Relaxed surfaces of Fe13O15 (P-1)

Miller indices refer to the conventional cell with roughly a = 5.3 Å, b = 6.9 Å, c = 9.1 Å, alpha = 72.6°, beta = 74.1°, gamma = 83.7°. A slab's termination, or an adsorbate's site, needn't be the most stable one. Unless it was free, the lattice is the bulk crystal's, which may come from another functional.

A (102) slab with H2O added as an adsorbate (52 Fe, 2 H and 61 O atoms), relaxed in r2SCAN+U with the first 38 atoms held:
115
Lattice="6.8345 0 0 2.8819 23.1539 0 0 0 21.1536" pbc="T T F"
O 3.552 1.26 5.935
O 4.993 12.834 5.936
Fe 5.399 0.696 6.065
O 2.998 6.453 6.127
Fe 6.841 12.271 6.066
O 4.44 18.028 6.122
Fe 4.825 5.843 6.26
Fe 6.267 17.419 6.257
O 0.449 0.176 6.363
O 1.89 11.751 6.363
O 6.656 5.237 6.503
Fe 3.995 11.233 6.508
O 8.098 16.814 6.502
Fe 5.436 22.813 6.506
Fe 1.914 4.95 6.638
Fe 3.358 16.522 6.636
O 6.148 10.457 6.825
O 7.588 22.036 6.822
O 3.437 9.313 7.014
Fe 1.413 9.959 7.023
O 4.878 20.889 7.009
Fe 2.854 21.538 7.021
O 4.168 4.082 7.126
O 5.61 15.658 7.124
O 1.42 3.063 7.317
O 2.862 14.639 7.314
Fe 3.304 2.377 7.496
Fe 6.363 3.561 7.517
Fe 5.399 8.831 7.492
Fe 4.747 13.952 7.494
Fe 7.805 15.138 7.514
Fe 6.839 20.41 7.488
Fe 2.859 7.576 7.739
Fe 4.299 19.153 7.733
O 5.512 1.83 7.885
O 7.731 8.156 7.857
O 6.953 13.407 7.883
O 9.172 19.734 7.852
O 6.251 18.595 8.129
Fe 0.739 1.064 8.177
O 4.807 6.995 8.155
Fe 2.176 12.645 8.177
Fe 6.957 6.312 8.393
Fe 8.374 17.896 8.361
O 2.857 0.67 8.522
O 4.289 12.239 8.518
O 2.204 5.794 8.697
Fe 6.13 11.386 8.744
O 3.638 17.364 8.71
Fe 7.581 22.958 8.742
Fe 3.963 4.957 8.923
Fe 5.395 16.468 8.96
O 6.018 4.595 9.142
O 8.089 10.839 9.066
O 7.452 16.173 9.136
O 9.534 22.408 9.071
O 5.746 9.37 9.516
O 7.184 20.954 9.521
O 3.67 3.132 9.59
O 5.099 14.676 9.559
Fe 7.797 9.024 9.736
Fe 9.238 20.585 9.729
Fe 5.623 2.592 9.915
Fe 7.042 14.16 9.934
O 4.168 19.745 9.943
O 2.72 8.17 9.958
O 0.625 1.715 10.139
O 2.059 13.314 10.135
Fe 6.255 19.226 10.247
Fe 4.802 7.664 10.27
Fe 2.747 1.319 10.482
O 6.951 6.966 10.507
Fe 4.189 12.959 10.478
O 8.401 18.561 10.471
O 4.812 0.522 10.799
O 4.03 5.81 10.801
O 6.244 12.145 10.773
O 5.495 17.399 10.765
Fe 3.51 17.918 10.786
Fe 2.066 6.395 10.921
Fe 5.384 10.42 11.136
Fe 7.799 16.71 11.149
Fe 0.171 0.008 11.163
Fe 6.359 5.139 11.169
Fe 1.625 11.606 11.164
Fe 6.825 21.963 11.157
O 3.501 10.918 11.343
O 4.949 22.47 11.342
O 7.6 9.895 11.53
O 9.088 21.42 11.544
Fe 3.51 4.007 11.633
O 1.492 4.654 11.646
O 2.896 16.253 11.613
O 5.612 3.511 11.838
O 7.044 15.119 11.872
Fe 4.985 15.728 11.946
Fe 3.004 9.032 12.016
Fe 4.439 20.582 11.986
Fe 0.932 2.733 12.146
O 5.102 8.741 12.148
Fe 2.381 14.328 12.133
O 6.563 20.282 12.159
O 3.038 2.209 12.286
O 4.477 13.837 12.286
Fe 6.933 8.137 12.391
Fe 8.401 19.653 12.369
O 1.926 7.52 12.528
O 3.406 19.013 12.53
Fe 4.924 1.694 12.589
Fe 6.351 13.288 12.578
O 6.774 1.129 12.721
O 8.205 12.731 12.712
H 4.2 17.79 13.383
O 4.761 17.013 13.672
H 5.557 17.39 14.055

A (102) slab with H2O added as an adsorbate (52 Fe, 2 H and 61 O atoms), relaxed in r2SCAN+U with the first 38 atoms held:
115
Lattice="6.8345 0 0 2.8819 23.1539 0 0 0 21.1536" pbc="T T F"
O 3.552 1.26 5.935
O 4.993 12.834 5.936
Fe 5.399 0.696 6.065
O 2.998 6.453 6.127
Fe 6.841 12.271 6.066
O 4.44 18.028 6.122
Fe 4.825 5.843 6.26
Fe 6.267 17.419 6.257
O 0.449 0.176 6.363
O 1.89 11.751 6.363
O 6.656 5.237 6.503
Fe 3.995 11.233 6.508
O 8.098 16.814 6.502
Fe 5.436 22.813 6.506
Fe 1.914 4.95 6.638
Fe 3.358 16.522 6.636
O 6.148 10.457 6.825
O 7.588 22.036 6.822
O 3.437 9.313 7.014
Fe 1.413 9.959 7.023
O 4.878 20.889 7.009
Fe 2.854 21.538 7.021
O 4.168 4.082 7.126
O 5.61 15.658 7.124
O 1.42 3.063 7.317
O 2.862 14.639 7.314
Fe 3.304 2.377 7.496
Fe 6.363 3.561 7.517
Fe 5.399 8.831 7.492
Fe 4.747 13.952 7.494
Fe 7.805 15.138 7.514
Fe 6.839 20.41 7.488
Fe 2.859 7.576 7.739
Fe 4.299 19.153 7.733
O 5.512 1.83 7.885
O 7.731 8.156 7.857
O 6.953 13.407 7.883
O 9.172 19.734 7.852
O 4.814 7.006 8.15
O 6.259 18.582 8.138
Fe 0.744 1.076 8.173
Fe 2.174 12.647 8.153
Fe 6.96 6.317 8.389
Fe 8.392 17.879 8.397
O 2.859 0.669 8.521
O 4.284 12.242 8.467
O 2.21 5.786 8.692
Fe 6.167 11.345 8.743
O 3.644 17.371 8.711
Fe 7.585 22.973 8.738
Fe 3.973 4.962 8.922
Fe 5.393 16.5 8.955
O 6.027 4.596 9.136
O 8.154 10.83 9.079
O 9.547 22.424 9.054
O 7.459 16.136 9.158
O 7.21 20.945 9.518
O 3.675 3.134 9.586
O 5.792 9.399 9.603
Fe 7.783 9.031 9.747
O 5.065 14.701 9.654
Fe 9.255 20.632 9.716
Fe 5.628 2.598 9.916
O 2.722 8.154 9.946
Fe 7.035 14.08 9.908
O 4.159 19.754 9.944
O 0.637 1.723 10.138
O 2.076 13.318 10.097
Fe 6.259 19.256 10.249
Fe 4.819 7.713 10.26
Fe 4.198 12.796 10.388
Fe 2.755 1.341 10.48
O 6.972 6.95 10.505
O 8.389 18.467 10.541
O 6.257 12.202 10.693
O 4.827 0.56 10.775
O 4.053 5.809 10.788
O 5.509 17.433 10.77
Fe 2.087 6.388 10.892
Fe 3.523 17.984 10.886
Fe 1.716 11.564 11.141
Fe 6.841 21.999 11.138
Fe 0.191 0.036 11.174
Fe 6.356 5.149 11.165
Fe 7.693 16.699 11.172
O 3.558 10.872 11.294
O 4.955 22.484 11.341
Fe 5.495 10.472 11.428
O 9.066 21.465 11.526
Fe 3.523 4.016 11.632
O 1.502 4.648 11.636
O 7.65 9.894 11.571
Fe 4.932 15.565 11.631
O 3.005 16.185 11.613
O 5.627 3.512 11.835
O 6.885 15.062 11.914
Fe 3.062 8.984 12.005
Fe 2.295 14.38 12
Fe 4.461 20.603 12.011
Fe 0.941 2.754 12.147
O 6.562 20.317 12.144
O 5.134 8.657 12.182
O 3.051 2.215 12.291
O 4.354 13.638 12.314
Fe 6.972 8.083 12.385
Fe 8.394 19.707 12.364
O 1.962 7.493 12.523
O 3.386 19.081 12.508
Fe 4.931 1.707 12.595
Fe 6.521 13.104 12.635
O 6.782 1.143 12.729
O 1.64 12.72 12.691
H 4.056 13.056 13.029
O 5.687 11.408 13.26
H 6.171 10.887 13.904

A (102) slab (52 Fe and 60 O atoms), relaxed in r2SCAN+U with the first 38 atoms held:
112
Lattice="6.8345 0 0 2.8819 23.1539 0 0 0 21.1536" pbc="T T F"
O 3.552 1.26 5.935
O 4.993 12.834 5.936
Fe 5.399 0.696 6.065
O 2.998 6.453 6.127
Fe 6.841 12.271 6.066
O 4.44 18.028 6.122
Fe 4.825 5.843 6.26
Fe 6.267 17.419 6.257
O 0.449 0.176 6.363
O 1.89 11.751 6.363
O 6.656 5.237 6.503
Fe 3.995 11.233 6.508
O 8.098 16.814 6.502
Fe 5.436 22.813 6.506
Fe 1.914 4.95 6.638
Fe 3.358 16.522 6.636
O 6.148 10.457 6.825
O 7.588 22.036 6.822
O 3.437 9.313 7.014
Fe 1.413 9.959 7.023
O 4.878 20.889 7.009
Fe 2.854 21.538 7.021
O 4.168 4.082 7.126
O 5.61 15.658 7.124
O 1.42 3.063 7.317
O 2.862 14.639 7.314
Fe 3.304 2.377 7.496
Fe 6.363 3.561 7.517
Fe 5.399 8.831 7.492
Fe 4.747 13.952 7.494
Fe 7.805 15.138 7.514
Fe 6.839 20.41 7.488
Fe 2.859 7.576 7.739
Fe 4.299 19.153 7.733
O 5.512 1.83 7.885
O 7.731 8.156 7.857
O 6.953 13.407 7.883
O 9.172 19.734 7.852
O 6.26 18.588 8.131
Fe 0.741 1.069 8.175
O 4.806 6.999 8.152
Fe 2.182 12.639 8.173
Fe 6.957 6.308 8.389
Fe 8.395 17.881 8.391
O 2.857 0.674 8.52
O 4.293 12.233 8.513
O 2.202 5.797 8.696
Fe 6.139 11.371 8.739
O 3.641 17.378 8.705
Fe 7.582 22.965 8.738
Fe 3.962 4.955 8.923
Fe 5.395 16.515 8.96
O 6.016 4.602 9.139
O 8.094 10.827 9.069
O 7.462 16.15 9.148
O 9.541 22.423 9.061
O 5.743 9.364 9.517
O 7.2 20.952 9.517
O 3.667 3.138 9.59
O 5.089 14.676 9.584
Fe 7.795 9.008 9.738
Fe 9.248 20.614 9.722
Fe 5.622 2.588 9.914
Fe 7.064 14.129 9.913
O 4.162 19.774 9.947
O 2.72 8.167 9.962
O 0.633 1.726 10.139
O 2.061 13.292 10.143
Fe 4.801 7.658 10.269
Fe 6.271 19.25 10.251
Fe 2.75 1.331 10.481
O 6.95 6.969 10.505
Fe 4.184 12.85 10.48
O 8.415 18.507 10.518
O 4.814 0.568 10.771
O 4.03 5.812 10.801
O 6.257 12.122 10.765
O 5.492 17.468 10.757
Fe 2.066 6.391 10.92
Fe 3.538 17.997 10.895
Fe 5.383 10.4 11.139
Fe 6.845 21.994 11.142
Fe 0.189 0.024 11.167
Fe 6.36 5.137 11.164
Fe 1.596 11.586 11.162
Fe 7.821 16.686 11.164
O 3.486 10.891 11.337
O 4.955 22.491 11.341
O 7.587 9.878 11.536
Fe 4.928 15.571 11.517
O 9.048 21.47 11.528
Fe 3.515 4.01 11.633
O 1.489 4.656 11.641
O 2.995 16.168 11.605
O 5.616 3.512 11.832
O 6.899 15.147 11.833
Fe 3.002 9.013 12.024
Fe 4.466 20.599 12.014
Fe 0.935 2.739 12.15
O 5.097 8.727 12.156
Fe 2.419 14.26 12.165
O 6.558 20.322 12.152
O 3.04 2.219 12.294
O 4.445 13.708 12.292
Fe 6.927 8.118 12.404
Fe 8.388 19.705 12.377
O 1.92 7.509 12.536
O 3.382 19.089 12.518
Fe 4.923 1.699 12.595
Fe 6.32 13.277 12.597
O 6.772 1.138 12.726
O 8.174 12.734 12.714
